Relaxed structures: Zn0.5Cd0.5Se/Cd0.375Mg0.625S0.4375Se0.5625 on InP(001)

Each layer is strained to the substrate's lattice, and an alloy is one quasirandom cell.

A superlattice of the two layers (Cd21Mg15S9Se39Zn12), relaxed in r2SCAN:
96
Lattice="8.3226 0 0 0 8.3226 0 0 0 35.1982" pbc="T T T"
Zn 0.034 0.073 0.734
Cd 4.135 0.01 0.83
Cd 0.05 4.101 0.764
Cd 4.124 4.153 0.862
Se 6.384 0.116 2.197
Se 1.942 0.007 2.309
Se 6.274 4.065 2.347
Se 2.057 4.168 2.473
Zn 2.046 2.041 3.726
Zn 6.293 2.045 3.712
Zn 2.032 6.294 3.732
Cd 6.309 6.3 3.74
Se 4.17 1.961 4.991
Se 0.006 2.079 5.126
Se 4.051 6.359 5.112
Se 0.131 6.245 5.267
Zn 0.035 0.043 6.527
Zn 4.127 0.039 6.512
Zn 0.036 4.119 6.536
Cd 4.119 4.12 6.52
Se 6.242 0.007 7.786
Se 2.082 0.126 7.909
Se 6.356 4.165 7.924
Se 1.959 4.051 8.049
Zn 2.044 2.04 9.444
Cd 2.033 6.299 9.443
Cd 6.304 2.034 9.469
Cd 6.304 6.301 9.46
Se 4.049 2.062 10.834
Se 0.137 1.936 10.998
Se 4.164 6.254 10.974
Se 0.011 6.372 11.138
Cd 4.101 0.046 12.53
Cd 0.046 4.11 12.495
Cd 4.105 4.109 12.477
Zn 0.047 0.037 12.572
Se 6.333 0.127 13.946
Se 6.227 4.035 14.013
Se 1.98 0.008 14.107
Se 2.087 4.165 14.153
Zn 6.246 2.061 15.444
Cd 6.231 6.264 15.418
Zn 2.064 2.082 15.469
Zn 2.068 6.253 15.471
Se 4.16 2.07 16.801
Se 8.31 2.14 16.805
Se 0.089 6.178 16.894
Se 4.051 6.241 16.915
Mg 4.107 0.03 18.337
Cd 0.048 0.024 18.364
Mg 4.171 4.123 18.354
Mg 8.293 4.137 18.405
S 6.225 4.143 19.703
Se 6.177 0.01 19.811
Se 2.078 4.128 19.861
Se 2.143 0.028 19.962
Cd 6.269 2.166 21.323
Cd 6.205 6.148 21.278
Mg 2.092 6.211 21.343
Mg 2.02 2.108 21.426
S 0.014 2.108 22.81
Se 0.018 6.218 22.822
Se 4.129 2.165 22.859
Se 4.12 6.152 22.888
Cd 8.267 0.064 24.325
Cd 4.209 0.012 24.357
Cd 0.004 4.1 24.399
Mg 4.167 4.138 24.446
S 2.141 4.122 25.811
S 6.192 4.126 25.808
Se 2.067 0.036 25.898
S 6.247 0.037 25.881
Mg 6.221 6.223 27.091
Mg 6.222 2.106 27.22
Mg 2.104 6.145 27.165
Mg 2.1 2.181 27.293
S 8.304 2.183 28.53
Se 8.302 6.129 28.54
S 4.179 2.124 28.619
Se 4.184 6.195 28.637
Cd 0.03 0.047 29.918
Mg 4.147 0.071 29.954
Mg 4.219 4.082 30.114
Mg 8.258 4.085 30.062
Se 6.21 0.03 31.436
Se 2.128 0.023 31.509
Se 2.044 4.126 31.518
S 6.268 4.114 31.468
Cd 6.272 6.196 32.943
Mg 1.994 2.064 33.028
Mg 2.057 6.244 32.954
Cd 6.333 2.106 33.05
Se 4.101 2.098 34.437
Se 4.113 6.226 34.448
S 0.078 1.973 34.539
Se 0.053 6.347 34.542
